Relaxed structures: Cu3AsS4

In Cu3AsS4, one Cu atom in 12 (site 1 of 2) was replaced by Mn, Pt or Au. All runs used one cell of 32 atoms, in which the atoms and the lattice relaxed.

Mn substituting for Cu (site 1 of 2) in Cu3AsS4 (I-42m), 1 in 12, spin-polarized, relaxed in r2SCAN:
{"group": "I-4m2", "cell": {"a": 7.496, "c": 21.047}, "sites": [["As", "4e", 0, 0, 0.2499], ["As", "4f", 0, 0.5, 0.0016], ["Cu", "2b", 0, 0, 0.5], ["Cu", "2c", 0, 0.5, 0.25], ["Cu", "2d", 0, 0.5, 0.75], ["Cu", "16j", 0.2458, 0.25, 0.3734], ["Mn", "2a", 0, 0, 0], ["S", "8i", 0, 0.2476, 0.6879], ["S", "8i", 0, 0.2479, 0.4359], ["S", "8i", 0, 0.2481, 0.1876], ["S", "8i", 0, 0.2557, 0.9332]]}

Mn substituting for Cu (site 1 of 2) in Cu3AsS4 (I-42m), 1 in 12, spin-polarized, relaxed in PBEsol:
{"group": "I-4m2", "cell": {"a": 7.451, "c": 20.702}, "sites": [["As", "4e", 0, 0, 0.253], ["As", "4f", 0, 0.5, 0.502], ["Cu", "2b", 0, 0, 0.5], ["Cu", "2c", 0, 0.5, 0.25], ["Cu", "2d", 0, 0.5, 0.75], ["Cu", "16j", 0.2462, 0.2506, 0.1258], ["Mn", "2a", 0, 0, 0], ["S", "8i", 0, 0.223, 0.9347], ["S", "8i", 0, 0.2508, 0.1881], ["S", "8i", 0, 0.2512, 0.4362], ["S", "8i", 0, 0.2578, 0.6839]]}

Pt substituting for Cu (site 1 of 2) in Cu3AsS4 (I-42m), 1 in 12, relaxed in r2SCAN:
{"group": "I-4m2", "cell": {"a": 7.488, "c": 20.933}, "sites": [["As", "4e", 0, 0, 0.2495], ["As", "4f", 0, 0.5, 0.5013], ["Cu", "2b", 0, 0, 0.5], ["Cu", "2c", 0, 0.5, 0.25], ["Cu", "2d", 0, 0.5, 0.75], ["Cu", "16j", 0.2493, 0.2497, 0.3746], ["Pt", "2a", 0, 0, 0], ["S", "8i", 0, 0.2475, 0.687], ["S", "8i", 0, 0.2491, 0.1867], ["S", "8i", 0, 0.2506, 0.9348], ["S", "8i", 0, 0.2528, 0.4375]]}

Pt substituting for Cu (site 1 of 2) in Cu3AsS4 (I-42m), 1 in 12, relaxed in PBEsol:
{"group": "I-4m2", "cell": {"a": 7.443, "c": 20.794}, "sites": [["As", "4e", 0, 0, 0.2494], ["As", "4f", 0, 0.5, 0.5014], ["Cu", "2b", 0, 0, 0.5], ["Cu", "2c", 0, 0.5, 0.25], ["Cu", "2d", 0, 0.5, 0.75], ["Cu", "16j", 0.2485, 0.2497, 0.3743], ["Pt", "2a", 0, 0, 0], ["S", "8i", 0, 0.2466, 0.9335], ["S", "8i", 0, 0.2483, 0.4367], ["S", "8i", 0, 0.2523, 0.6862], ["S", "8i", 0, 0.2539, 0.1859]]}

Au substituting for Cu (site 1 of 2) in Cu3AsS4 (I-42m), 1 in 12, relaxed in r2SCAN:
{"group": "I-4m2", "cell": {"a": 7.51, "c": 20.916}, "sites": [["As", "4e", 0, 0, 0.2485], ["As", "4f", 0, 0.5, 0.5013], ["Au", "2a", 0, 0, 0], ["Cu", "2b", 0, 0, 0.5], ["Cu", "2c", 0, 0.5, 0.25], ["Cu", "2d", 0, 0.5, 0.75], ["Cu", "16j", 0.2438, 0.2488, 0.3738], ["S", "8i", 0, 0.2439, 0.6885], ["S", "8i", 0, 0.2482, 0.1864], ["S", "8i", 0, 0.2528, 0.4379], ["S", "8i", 0, 0.2669, 0.932]]}

Au substituting for Cu (site 1 of 2) in Cu3AsS4 (I-42m), 1 in 12, relaxed in PBEsol:
{"group": "I-4m2", "cell": {"a": 7.455, "c": 20.808}, "sites": [["As", "4e", 0, 0, 0.2482], ["As", "4f", 0, 0.5, 0.5009], ["Au", "2a", 0, 0, 0], ["Cu", "2b", 0, 0, 0.5], ["Cu", "2c", 0, 0.5, 0.25], ["Cu", "2d", 0, 0.5, 0.75], ["Cu", "16j", 0.2443, 0.2484, 0.3737], ["S", "8i", 0, 0.2471, 0.4368], ["S", "8i", 0, 0.2484, 0.6878], ["S", "8i", 0, 0.2535, 0.1855], ["S", "8i", 0, 0.2628, 0.9312]]}
